Relaxed crystal structures

ZnAs2O4 (P21/c), relaxed in r2SCAN+D4:
{"group": "P2_1/c", "cell": {"a": 4.542, "b": 4.995, "c": 17.535, "beta": 90.95}, "sites": [["Zn", "4e", 0.2454, 0.0117, 0.2487], ["As", "4e", 0.0102, 0.7259, 0.0914], ["As", "4e", 0.4919, 0.7168, 0.9061], ["O", "4e", 0.0085, 0.2355, 0.8087], ["O", "4e", 0.1103, 0.62, 0.9111], ["O", "4e", 0.3909, 0.629, 0.0841], ["O", "4e", 0.496, 0.2372, 0.6939]]}

AsPO4 (Pnma), relaxed in r2SCAN+D4:
{"group": "Pnma", "cell": {"a": 8.342, "b": 5.032, "c": 7.163}, "sites": [["As", "4c", 0.2472, 0.25, 0.1975], ["P", "4c", 0.08, 0.25, 0.818], ["O", "4c", 0.2332, 0.25, 0.9456], ["O", "4c", 0.4228, 0.25, 0.5861], ["O", "8d", 0.0998, 0.0041, 0.6867]]}

HSiAsO3 (Pnma), relaxed in r2SCAN+D4:
{"group": "Pnma", "cell": {"a": 8.617, "b": 5.313, "c": 7.332}, "sites": [["As", "4c", 0.2605, 0.25, 0.217], ["Si", "4c", 0.0866, 0.25, 0.8286], ["O", "4c", 0.2255, 0.25, 0.9782], ["H", "4c", 0.4313, 0.25, 0.5853], ["O", "8d", 0.0998, 0.9972, 0.7052]]}

Bi4As2Se3 (P-3m1), relaxed in r2SCAN+D4:
{"group": "P-3m1", "cell": {"a": 4.148, "c": 17.472}, "sites": [["Se", "1a", 0, 0, 0], ["Bi", "2d", "1/3", "2/3", 0.1095], ["Se", "2d", "1/3", "2/3", 0.801], ["Bi", "2c", 0, 0, 0.3557], ["As", "2d", "1/3", "2/3", 0.4384]]}
